Relaxed crystal structures

NaAgGa2O4 (I-4), relaxed in HSE06:
{"group": "I-4", "cell": {"a": 5.092, "c": 8.278}, "sites": [["Na", "2a", 0, 0, 0], ["Ag", "2c", 0, 0.5, 0.25], ["Ga", "2b", 0, 0, 0.5], ["Ga", "2d", 0, 0.5, 0.75], ["O", "8g", 0.1671, 0.2531, 0.6231]]}

AgCdGaTe3 (C2221), relaxed in HSE06:
{"group": "C222_1", "cell": {"a": 18.698, "b": 6.511, "c": 6.374}, "sites": [["Ag", "4a", 0.0818, 0, 0], ["Cd", "4a", 0.7452, 0, 0], ["Ga", "4a", 0.4207, 0, 0], ["Te", "4b", 0, 0.2674, 0.25], ["Te", "8c", 0.1604, 0.2563, 0.7303]]}
